Relaxed structures from a DFT study of these cases:
- the reaction O-[C4H12NSi]* + Hf(NEtMe)4 → O-Hf(NEtMe)3* + [C4H12NSi]NEtMe (Hf(NEtMe)4 = tetrakis(ethylmethylamido)hafnium) at a full inhibitor layer of bis(dimethylamino)dimethylsilane (bound by SiMe2(NMe2)2 + H* → SiC4H12N* + C2H7N; 2.1 per nm²) on amorphous SiO2 with 4.1 OH per nm²
- the reaction O-H* + Hf(NEtMe)4 → O-Hf(NEtMe)3* + HNEtMe (Hf(NEtMe)4 = tetrakis(ethylmethylamido)hafnium) at a full inhibitor layer of bis(dimethylamino)dimethylsilane (bound by SiMe2(NMe2)2 + H* → SiC4H12N* + C2H7N; 2.1 per nm²), less one molecule per cell, on amorphous SiO2 with 4.1 OH per nm²
- tetrakis(ethylmethylamido)hafnium adsorbed on a full inhibitor layer of bis(dimethylamino)dimethylsilane (bound by SiMe2(NMe2)2 + H* → SiC4H12N* + C2H7N; 2.1 per nm²), less one molecule per cell, on amorphous SiO2 with 4.1 OH per nm²
- the reaction O-[C4H12NSi]* + Hf(NEtMe)4 → O-Hf(NEtMe)3* + [C4H12NSi]NEtMe (Hf(NEtMe)4 = tetrakis(ethylmethylamido)hafnium) at a full inhibitor layer of bis(dimethylamino)dimethylsilane (bound by SiMe2(NMe2)2 + H* → SiC4H12N* + C2H7N; 2.1 per nm²), less one molecule per cell, on amorphous SiO2 with 4.1 OH per nm²
- the reaction O-H* + Hf(NEtMe)4 → O-Hf(NEtMe)3* + HNEtMe (Hf(NEtMe)4 = tetrakis(ethylmethylamido)hafnium) at a full inhibitor layer of bis(dimethylamino)dimethylsilane (bound by SiMe2(NMe2)2 + H* → SiC4H12N* + C2H7N; 2.1 per nm²) on amorphous SiO2 with 4.1 OH per nm²
- tetrakis(ethylmethylamido)hafnium adsorbed on a full inhibitor layer of bis(dimethylamino)dimethylsilane (bound by SiMe2(NMe2)2 + H* → SiC4H12N* + C2H7N; 2.1 per nm²) on amorphous SiO2 with 4.1 OH per nm²

They can include metastable forms and reference structures, such as a clean host or a free molecule. Learned potentials proposed many of the starting structures, and made any amorphous part.

A slab (C24H77HfN7O60Si32), relaxed in r2SCAN+rVV10 with the first 34 atoms held:
201
Lattice="12.0481 0 0 -0.1842 12.0409 0 0 0 32.5" pbc="T T F"
H 6.495 8.504 6
H 1.397 2.37 6.221
H 5.891 4.253 6.189
H 11.44 11.547 6.236
O 0.269 11.591 6.618
O 0.771 2.226 6.933
O 8.161 3.645 7.092
H 10.633 4.226 7.212
Si 6.606 3.958 7.436
Si 6.571 8.685 7.449
Si 0.771 0.764 7.654
O 7.192 10.182 7.744
H 2.94 4.14 7.884
Si 9.444 3.98 8.027
O 5.941 2.668 8.148
O 7.549 7.546 8.092
O 5.076 8.57 8.086
O 2.237 0.405 8.21
O 6.488 5.182 8.481
O 9.145 0.083 8.704
O 11.695 0.874 8.784
O 9.067 5.368 8.81
O 3.884 10.753 8.875
O 9.703 2.679 8.951
Si 7.654 6.183 8.968
Si 7.948 10.878 9.001
Si 3.326 0.06 9.347
Si 10.2 1.178 9.301
Si 4.285 9.267 9.312
O 8.806 9.659 9.647
O 2.968 8.441 9.835
O 6.863 11.426 10.101
O 5.329 9.28 10.562
O 2.308 11.819 10.685
Si 3.003 4.292 9.334
O 3 5.889 9.466
O 4.472 1.163 9.661
Si 5.362 2.516 9.666
O 4.374 3.743 9.991
O 1.792 3.601 10.167
O 7.31 6.463 10.517
Si 2.849 7.022 10.574
O 6.533 2.629 10.797
O 10.347 1.099 10.904
Si 9.19 9.476 11.215
O 1.414 6.806 11.297
O 10.673 10.022 11.454
O 11.73 3.253 11.595
O 4.143 7.026 11.569
Si 1.296 3.315 11.688
O 9.013 7.967 11.74
Si 7.097 11.491 11.705
O 9.041 3.16 11.82
Si 4.985 8.388 11.91
O 7.968 0.856 12.021
Si 10.452 2.338 11.959
Si 7.601 2.425 12.004
Si 7.683 7.063 11.963
Si 2.005 0.299 12.131
O 8.151 10.342 12.109
O 1.986 1.933 12.229
O 0.308 11.854 12.332
O 6.412 7.935 12.525
O 1.68 4.585 12.657
Si 11.436 10.609 12.749
O 5.853 11.352 12.731
Si 1.146 6.128 12.752
O 3.995 9.242 12.855
O 8.015 5.908 13.02
O 0.325 9.381 13.224
O 11.668 6.177 13.304
O 2.738 11.607 13.252
O 10.737 1.772 13.44
O 7.038 2.719 13.497
H 4.882 5.742 13.462
O 1.912 7.164 13.762
O 10.358 11.186 13.831
Si 3.359 10.268 13.936
H 5.101 4.094 14.038
C 4.759 5.089 14.327
Si 1.13 8.503 14.322
H 7.89 10.218 14.324
Si 5.928 11.301 14.386
Si 10.256 0.634 14.477
H 3.687 5.039 14.534
Si 8.513 5.731 14.557
O 8.69 0.92 14.75
O 9.203 4.285 14.754
Si 7.352 1.834 14.852
Si 11.26 6.557 14.86
O 9.67 6.838 14.884
O 2.288 9.48 14.868
O 7.115 10.327 14.886
O 4.539 10.701 14.93
O 6.152 0.758 14.983
O -0.007 7.934 15.322
H 8.802 3.766 15.475
O 7.273 5.966 15.552
H 5.307 8.154 15.646
O 11.766 5.393 15.828
Si 5.662 5.749 15.796
O 11.045 0.721 15.873
H 1.545 0.857 15.86
H 10.242 9.591 16.112
O 7.464 2.773 16.151
H 4.098 3.288 16.197
H 2.624 11.712 16.237
C 5.025 7.388 16.375
H 6.733 3.43 16.453
H 3.94 7.422 16.489
C 1.92 0.177 16.625
H 1.601 3.318 16.654
H 8.961 10.528 16.896
H 0.017 2.658 16.983
N 5.623 4.484 17.034
C 10.007 10.213 16.976
N 0.725 11.238 16.979
Si 11.117 11.695 17.12
C 4.419 3.662 17.169
H 2.303 6.174 17.265
H 5.48 7.681 17.323
H 5.987 10.431 17.315
C 0.767 3.356 17.358
Si 0.121 5.086 17.404
H 2.041 9.663 17.43
H 2.247 0.778 17.491
H 4.596 11.516 17.459
H 3.59 4.215 17.628
H 8.942 4.601 17.659
H 4.634 2.797 17.806
H 1.118 7.336 17.836
C 1.437 6.296 17.921
H 10.079 9.584 17.868
C 1.247 10.252 17.905
H 10.091 3.301 18.002
C 5.214 10.793 18.009
H 7.59 0.222 18.171
H 6.145 1.203 18.225
H 6.957 5.577 18.249
H 9.595 6.961 18.202
H 0.46 9.564 18.224
H 1.125 3.005 18.328
C 9.73 4.27 18.35
H 4.57 9.946 18.26
C 6.112 4.896 18.354
N 10.813 5.231 18.445
C 10.899 0.525 18.719
H 9.857 0.853 18.737
C 6.757 0.519 18.836
H 1.679 10.716 18.806
H 11.532 1.393 18.907
H 6.447 4.021 18.92
H 5.327 5.401 18.933
H 1.766 6.114 18.947
C 10.335 6.526 18.893
H 11.161 7.233 18.992
N 5.796 11.392 19.197
H 9.264 4.124 19.333
H 3.547 7.91 19.373
H 5.282 8.058 19.647
H 10.848 11.871 19.554
H 7.929 2.109 19.698
H 8.377 10.501 19.693
H 9.857 6.435 19.876
C 7.309 1.274 20.032
H 8.956 8.877 20.082
C 4.313 7.988 20.159
C 8.608 9.826 20.519
H 1.556 8.176 20.591
H 7.937 0.634 20.662
H 6.504 1.668 20.656
H 4.316 7.036 20.717
H 1.435 9.909 20.909
N 4.126 9.119 21.045
Hf 5.63 10.503 21.027
H 9.456 10.25 21.081
H 3.746 0.197 21.319
C 1.648 8.941 21.365
N 7.451 9.625 21.37
H 8.147 7.756 22.034
C 3.041 8.937 21.99
H 4.403 1.631 22.118
H 0.886 8.742 22.122
C 4.222 0.551 22.246
C 7.764 8.706 22.448
H 3.183 7.986 22.534
N 5.267 11.861 22.492
H 3.101 9.733 22.74
H 5.78 7.906 22.801
H 3.477 0.429 23.043
H 8.589 9.118 23.054
C 6.576 8.415 23.349
H 6.478 1.403 23.408
C 6.243 0.339 23.586
H 7.015 11.848 23.591
H 6.16 9.338 23.765
H 6.875 7.782 24.185
C 5.58 0.203 24.955
H 4.66 0.786 25.014
H 5.149 11.2 25.159
H 6.248 0.56 25.742

A slab (C24H77HfN7O60Si32), relaxed in r2SCAN+rVV10 with the first 34 atoms held:
201
Lattice="12.0481 0 0 -0.1842 12.0409 0 0 0 32.5" pbc="T T F"
H 6.495 8.504 6
H 1.397 2.37 6.221
H 5.891 4.253 6.189
H 11.44 11.547 6.236
O 0.269 11.591 6.618
O 0.771 2.226 6.933
O 8.161 3.645 7.092
H 10.633 4.226 7.212
Si 6.606 3.958 7.436
Si 6.571 8.685 7.449
Si 0.771 0.764 7.654
O 7.192 10.182 7.744
H 2.94 4.14 7.884
Si 9.444 3.98 8.027
O 5.941 2.668 8.148
O 7.549 7.546 8.092
O 5.076 8.57 8.086
O 2.237 0.405 8.21
O 6.488 5.182 8.481
O 9.145 0.083 8.704
O 11.695 0.874 8.784
O 9.067 5.368 8.81
O 3.884 10.753 8.875
O 9.703 2.679 8.951
Si 7.654 6.183 8.968
Si 7.948 10.878 9.001
Si 3.326 0.06 9.347
Si 10.2 1.178 9.301
Si 4.285 9.267 9.312
O 8.806 9.659 9.647
O 2.968 8.441 9.835
O 6.863 11.426 10.101
O 5.329 9.28 10.562
O 2.308 11.819 10.685
Si 3.01 4.298 9.333
O 3.019 5.894 9.464
O 4.471 1.163 9.66
Si 5.362 2.515 9.664
O 4.377 3.743 9.99
O 1.798 3.616 10.17
O 7.309 6.46 10.518
Si 2.857 7.023 10.575
O 6.534 2.631 10.789
O 10.342 1.088 10.904
Si 9.181 9.472 11.219
O 1.415 6.805 11.281
O 10.669 10.002 11.467
O 11.726 3.258 11.567
O 4.136 7.032 11.585
Si 1.29 3.32 11.684
Si 7.091 11.501 11.704
O 9.048 3.163 11.769
O 8.999 7.964 11.754
Si 10.452 2.342 11.938
Si 4.979 8.397 11.917
O 7.946 0.87 12.047
Si 7.604 2.447 11.995
Si 7.668 7.059 11.968
Si 1.994 0.298 12.13
O 8.151 10.355 12.105
O 1.971 1.934 12.225
O 0.295 11.85 12.321
O 6.408 7.944 12.524
O 1.649 4.591 12.665
Si 1.132 6.141 12.735
O 5.832 11.348 12.706
Si 11.419 10.615 12.758
O 4.001 9.257 12.869
O 7.965 5.896 13.031
O 11.641 6.221 13.26
O 0.301 9.397 13.27
O 2.712 11.603 13.261
O 10.75 1.796 13.426
O 7.081 2.812 13.484
H 4.876 5.457 13.738
O 1.89 7.167 13.761
O 10.328 11.21 13.82
Si 3.363 10.281 13.952
Si 1.124 8.507 14.341
H 7.917 10.319 14.323
Si 5.927 11.348 14.361
Si 10.256 0.664 14.467
O 9.314 4.181 14.54
Si 8.545 5.617 14.518
H 4.88 3.959 14.661
C 4.684 5.031 14.727
O 8.706 0.988 14.765
Si 7.368 1.914 14.837
Si 11.241 6.561 14.824
O 6.178 0.818 14.902
H 3.621 5.172 14.935
O 9.641 6.774 14.898
O 2.3 9.467 14.879
O 7.125 10.393 14.867
O 4.539 10.761 14.932
H 10.157 4.153 15.012
H 5.826 8.138 15.03
O -0.015 7.901 15.335
O 7.354 5.579 15.593
H 1.87 3.383 15.745
O 11.684 5.305 15.725
O 11.079 0.734 15.845
Si 5.746 5.876 15.991
C 5.538 7.714 15.993
H 1.693 0.549 16.093
H 7.466 3.73 16.138
O 7.278 2.781 16.185
H 4.498 7.987 16.189
H 9.844 9.7 16.326
H 0.46 2.526 16.359
C 1.23 3.253 16.623
H 2.548 11.249 16.594
H 2.465 6.259 16.65
H 6.156 8.213 16.743
H 4.686 0.637 16.898
H 4.421 3.511 16.929
H 8.702 10.907 16.927
C 1.67 11.837 16.866
N 0.51 10.964 16.979
Si 0.488 4.875 17.103
C 9.679 10.449 17.105
Si 11.021 11.732 17.136
H 1.839 2.829 17.424
H 10.263 3.301 17.378
H 1.675 9.295 17.448
N 5.463 5.231 17.547
C 1.776 6.152 17.492
H 5.955 10.734 17.64
H 1.339 7.13 17.69
H 2.094 0.317 17.805
C 4.786 3.987 17.839
H 9.365 4.776 17.795
H -0.048 9.114 17.8
C 0.788 9.814 17.824
H 4.237 10.451 17.85
C 4.999 0.492 17.931
H 5.896 1.093 18.082
C 10.148 4.079 18.137
H 9.619 9.928 18.064
C 5.075 11.065 18.22
H 5.458 3.278 18.338
N 11.408 4.757 18.39
H 2.375 5.862 18.359
H 3.927 4.154 18.504
H 6.607 6.732 18.477
H 4.202 0.886 18.572
C 11.066 0.74 18.665
H 10.077 1.197 18.726
H 11.807 1.544 18.693
C 6.091 5.802 18.72
H 0.991 10.082 18.874
H 9.784 3.592 19.048
H 6.828 5.11 19.155
H 10.552 6.521 19.213
H 6.596 9.165 19.318
H 7.686 0.619 19.447
H 7.699 2.389 19.365
C 11.292 5.74 19.448
H 4.886 8.734 19.445
H 5.349 6.026 19.499
H 11.2 0.128 19.562
H 2.325 2.192 19.55
H 0.202 6.225 19.635
N 5.297 10.803 19.634
C 5.658 9.416 19.839
H 1.424 11.979 20.044
C 7.709 1.527 20.053
H 10.974 5.258 20.38
H 3.622 2.914 20.494
H 8.674 1.549 20.585
C 2.759 2.243 20.566
H 5.789 9.196 20.9
N 3.237 0.935 20.961
N 6.601 1.559 20.985
H 2.464 10.957 21.04
C 2.018 11.96 20.969
Hf 5.117 0.145 21.099
H 1.449 3.858 21.158
H 6.65 3.638 21.29
H 0.802 2.261 21.518
C 1.718 2.855 21.499
H 1.506 0.014 21.814
C 6.712 2.702 21.872
H 7.71 2.711 22.343
H 4.644 2.747 22.544
H 2.103 2.924 22.519
H 7.164 11.109 22.599
H 3.364 8.976 22.719
N 5.079 11.143 22.841
C 5.654 2.714 22.963
H 6.516 9.645 23.338
C 6.397 10.737 23.287
H 3.12 11.336 23.503
H 5.728 1.822 23.591
H 5.772 3.588 23.605
C 3.68 9.272 23.723
C 4.017 10.761 23.753
H 4.54 8.659 23.998
H 6.63 11.14 24.285
H 2.872 9.042 24.42
H 4.29 11.05 24.781

A slab (C24H77HfN7O60Si32), relaxed in r2SCAN+rVV10 with the first 34 atoms held:
201
Lattice="12.0481 0 0 -0.1842 12.0409 0 0 0 32.5" pbc="T T F"
H 6.495 8.504 6
H 1.397 2.37 6.221
H 5.891 4.253 6.189
H 11.44 11.547 6.236
O 0.269 11.591 6.618
O 0.771 2.226 6.933
O 8.161 3.645 7.092
H 10.633 4.226 7.212
Si 6.606 3.958 7.436
Si 6.571 8.685 7.449
Si 0.771 0.764 7.654
O 7.192 10.182 7.744
H 2.94 4.14 7.884
Si 9.444 3.98 8.027
O 5.941 2.668 8.148
O 7.549 7.546 8.092
O 5.076 8.57 8.086
O 2.237 0.405 8.21
O 6.488 5.182 8.481
O 9.145 0.083 8.704
O 11.695 0.874 8.784
O 9.067 5.368 8.81
O 3.884 10.753 8.875
O 9.703 2.679 8.951
Si 7.654 6.183 8.968
Si 7.948 10.878 9.001
Si 3.326 0.06 9.347
Si 10.2 1.178 9.301
Si 4.285 9.267 9.312
O 8.806 9.659 9.647
O 2.968 8.441 9.835
O 6.863 11.426 10.101
O 5.329 9.28 10.562
O 2.308 11.819 10.685
Si 3.005 4.293 9.334
O 3.006 5.89 9.462
O 4.473 1.162 9.661
Si 5.364 2.515 9.668
O 4.376 3.742 9.991
O 1.793 3.601 10.166
O 7.308 6.463 10.517
Si 2.854 7.021 10.572
O 6.531 2.626 10.804
O 10.347 1.098 10.904
Si 9.189 9.469 11.214
O 1.419 6.801 11.29
O 10.677 10.008 11.443
O 11.727 3.255 11.59
O 4.146 7.028 11.568
Si 1.293 3.314 11.685
O 9.01 7.961 11.743
Si 7.098 11.488 11.707
O 9.04 3.158 11.821
Si 4.982 8.392 11.911
O 7.968 0.853 12.022
Si 10.451 2.337 11.956
Si 7.6 2.422 12.011
Si 7.676 7.061 11.965
Si 2.004 0.297 12.131
O 8.153 10.34 12.109
O 1.98 1.931 12.228
O 0.308 11.845 12.323
O 6.41 7.942 12.525
O 1.679 4.582 12.656
Si 1.148 6.126 12.743
Si 11.443 10.593 12.736
O 5.855 11.35 12.737
O 3.994 9.247 12.856
O 7.987 5.904 13.027
O 0.339 9.368 13.205
O 11.666 6.183 13.281
O 2.736 11.607 13.257
O 10.745 1.763 13.431
O 7.044 2.712 13.51
H 4.847 5.954 13.641
O 1.914 7.155 13.76
O 10.362 11.167 13.817
Si 3.359 10.269 13.941
H 5.075 4.266 14.079
Si 1.134 8.495 14.314
H 7.888 10.204 14.335
Si 5.932 11.295 14.392
Si 10.274 0.618 14.464
C 4.738 5.236 14.454
Si 8.516 5.722 14.553
O 8.709 0.902 14.749
O 9.225 4.28 14.717
H 3.67 5.168 14.673
Si 11.253 6.556 14.836
Si 7.375 1.822 14.86
O 9.666 6.843 14.857
O 2.288 9.473 14.868
O 7.107 10.308 14.889
O 4.537 10.704 14.937
O 6.172 0.748 14.999
O -0.009 7.928 15.309
H 8.875 3.767 15.466
O 7.311 5.936 15.59
O 11.089 0.697 15.844
O 11.736 5.378 15.797
Si 5.713 5.769 15.931
H 5.423 8.193 15.918
H 1.612 0.811 16.021
H 10.245 9.576 16.11
O 7.511 2.75 16.164
H 4.126 3.325 16.182
H 1.613 3.208 16.344
H 2.628 11.594 16.363
H 6.788 3.409 16.467
C 5.213 7.404 16.648
H 2.481 6.021 16.724
C 1.938 0.078 16.758
H 8.934 10.544 16.805
H 0.045 2.633 16.862
H 4.157 7.466 16.915
C 9.97 10.219 16.948
N 0.693 11.167 17.031
C 0.872 3.286 17.144
N 5.671 4.438 17.09
Si 11.1 11.682 17.114
C 4.489 3.576 17.178
Si 0.336 5.046 17.282
H 1.988 9.573 17.441
H 5.912 10.452 17.368
C 1.78 6.183 17.548
H 1.494 7.236 17.525
H 5.808 7.634 17.537
H 4.524 11.529 17.611
H 2.268 0.617 17.663
H 4.755 2.64 17.682
H 3.675 4.044 17.743
H 9.229 5.094 17.745
H 10.118 3.568 17.899
H 9.989 9.609 17.855
C 1.146 10.102 17.905
H 1.323 2.906 18.062
H 0.347 9.376 18.077
C 5.153 10.772 18.098
H 7.526 0.127 18.267
H 7.058 5.407 18.346
H 4.51 9.907 18.3
C 9.953 4.541 18.366
C 6.195 4.744 18.424
H 6.143 1.169 18.522
N 11.206 5.264 18.515
H 2.308 5.988 18.484
H 10.382 7.232 18.538
H 9.835 0.991 18.587
C 10.846 0.581 18.663
H 11.53 1.407 18.864
H 6.518 3.823 18.922
H 8.005 7.948 18.921
H 1.494 10.476 18.882
C 6.76 0.399 19.017
H 7.853 9.71 19.046
H 5.439 5.231 19.057
C 11.011 6.558 19.143
H 9.489 4.369 19.346
H -0.078 7.049 19.319
N 5.764 11.28 19.315
H 4.053 7.963 19.387
H 10.679 11.954 19.531
H 2.358 8.401 19.593
C 8.007 8.798 19.625
H 8.035 1.866 19.946
H 10.515 6.436 20.114
C 3.277 8.144 20.139
H 9.017 8.839 20.067
C 7.435 1 20.235
H 3.092 7.182 20.65
N 6.986 8.657 20.645
H 8.101 0.279 20.718
H 7.152 6.562 20.714
Hf 5.534 10.071 20.94
H 6.698 1.323 20.973
N 3.695 9.163 21.077
H 0.892 9.308 21.14
C 7.183 7.432 21.395
H 1.569 10.907 21.464
H 8.198 7.43 21.83
C 1.437 9.903 21.876
H 5.15 7.167 22.106
H 4.374 0.081 22.152
C 2.793 9.281 22.209
C 6.164 7.238 22.505
N 5.947 11.076 22.648
H 2.628 8.284 22.655
H 0.814 9.975 22.771
C 5.13 0.04 22.951
H 5.571 1.047 23.022
H 3.278 9.884 22.985
H 6.376 6.327 23.067
H 7.833 10.389 23.133
H 6.189 8.078 23.208
H 7.751 0.05 23.507
C 7.095 11.093 23.531
H 4.401 11.887 23.885
H 6.314 9.744 25.037
C 6.779 10.731 24.981
H 6.098 11.452 25.436
H 7.693 10.716 25.579

A slab (C12H45N3O60Si32), relaxed in r2SCAN+rVV10 with the first 34 atoms held:
152
Lattice="12.0481 0 0 -0.1842 12.0409 0 0 0 27.5" pbc="T T F"
H 6.495 8.504 6
H 1.397 2.37 6.221
H 5.891 4.253 6.189
H 11.44 11.547 6.235
O 0.269 11.591 6.618
O 0.771 2.226 6.933
O 8.161 3.645 7.092
H 10.633 4.226 7.212
Si 6.606 3.958 7.436
Si 6.571 8.685 7.449
Si 0.771 0.764 7.654
O 7.192 10.182 7.743
H 2.94 4.14 7.884
Si 9.444 3.98 8.027
O 5.941 2.668 8.148
O 7.549 7.546 8.092
O 5.076 8.57 8.086
O 2.237 0.405 8.21
O 6.488 5.182 8.481
O 9.145 0.083 8.704
O 11.695 0.874 8.784
O 9.067 5.368 8.81
O 3.884 10.753 8.875
O 9.703 2.679 8.951
Si 7.654 6.183 8.968
Si 7.948 10.878 9
Si 3.326 0.06 9.347
Si 10.2 1.178 9.301
Si 4.285 9.267 9.312
O 8.806 9.659 9.647
O 2.968 8.441 9.835
O 6.863 11.426 10.101
O 5.329 9.28 10.562
O 2.308 11.819 10.685
Si 3.006 4.294 9.334
O 3.012 5.891 9.466
O 4.473 1.162 9.66
Si 5.364 2.515 9.666
O 4.375 3.741 9.991
O 1.794 3.607 10.167
O 7.31 6.462 10.518
Si 2.853 7.022 10.574
O 6.536 2.628 10.795
O 10.347 1.097 10.904
Si 9.19 9.474 11.213
O 1.416 6.802 11.29
O 10.675 10.017 11.445
O 11.73 3.253 11.59
O 4.141 7.034 11.575
Si 1.296 3.317 11.686
O 9.013 7.965 11.739
Si 7.096 11.488 11.706
O 9.044 3.158 11.815
Si 4.984 8.395 11.915
O 7.968 0.854 12.019
Si 10.455 2.336 11.957
Si 7.604 2.423 12.001
Si 7.682 7.063 11.963
Si 2.005 0.3 12.131
O 8.152 10.34 12.109
O 1.986 1.934 12.226
O 0.307 11.853 12.322
O 6.413 7.939 12.525
O 1.678 4.585 12.658
Si 1.145 6.129 12.746
Si 11.44 10.604 12.738
O 5.852 11.349 12.733
O 4.001 9.251 12.867
O 8.011 5.909 13.023
O 0.332 9.378 13.211
O 11.663 6.186 13.287
O 2.733 11.609 13.257
O 10.744 1.768 13.437
O 7.045 2.718 13.495
H 4.91 5.76 13.455
O 1.911 7.164 13.759
O 10.36 11.179 13.82
Si 3.356 10.274 13.948
H 5.123 4.107 14.018
C 4.775 5.099 14.312
Si 1.129 8.503 14.317
H 7.867 10.192 14.319
Si 5.922 11.3 14.388
Si 10.265 0.625 14.469
H 3.7 5.047 14.5
Si 8.511 5.733 14.559
O 8.699 0.912 14.743
Si 7.364 1.828 14.846
O 9.202 4.288 14.754
Si 11.262 6.553 14.846
O 9.672 6.835 14.883
O 2.281 9.483 14.873
O 7.101 10.317 14.889
O 4.53 10.717 14.945
O 6.162 0.757 14.98
O -0.011 7.933 15.314
H 8.802 3.762 15.47
O 7.272 5.973 15.555
H 5.4 8.17 15.748
O 11.786 5.382 15.796
Si 5.66 5.747 15.796
O 11.061 0.7 15.862
H 1.602 0.788 16.065
O 7.48 2.765 16.146
H 4.114 3.286 16.136
H 10.218 9.536 16.147
H 3.912 7.429 16.336
H 6.753 3.432 16.432
C 5.001 7.375 16.384
H 2.605 11.585 16.491
H 1.592 3.254 16.673
H 8.89 10.549 16.729
C 1.895 0.073 16.834
C 9.909 10.215 16.942
H -0.018 2.634 16.954
N 5.628 4.464 17.013
C 4.465 3.582 17.124
N 0.639 11.163 17.072
Si 11.044 11.675 17.125
H 2.367 6.049 17.22
C 0.735 3.317 17.347
Si 0.141 5.065 17.37
H 5.308 7.603 17.408
H 1.917 9.567 17.525
H 2.177 0.637 17.738
H 4.745 2.673 17.666
H 3.638 4.056 17.666
H 8.971 4.582 17.655
H 1.231 7.28 17.738
C 1.502 6.232 17.863
H 9.864 9.643 17.873
H 9.608 6.952 18.003
C 1.054 10.088 17.953
H 10.119 3.309 18.088
H 0.247 9.362 18.069
H 6.949 5.546 18.247
H 1.055 2.965 18.33
C 6.123 4.842 18.339
C 9.754 4.296 18.371
N 10.836 5.262 18.409
H 9.723 0.89 18.636
C 10.756 0.535 18.688
C 10.348 6.59 18.734
H 11.17 7.307 18.763
H 11.397 1.39 18.901
H 6.488 3.957 18.87
H 5.334 5.305 18.945
H 1.815 6.076 18.898
H 1.345 10.443 18.955
H 9.281 4.21 19.357
H 10.639 11.891 19.539
H 9.869 6.591 19.72
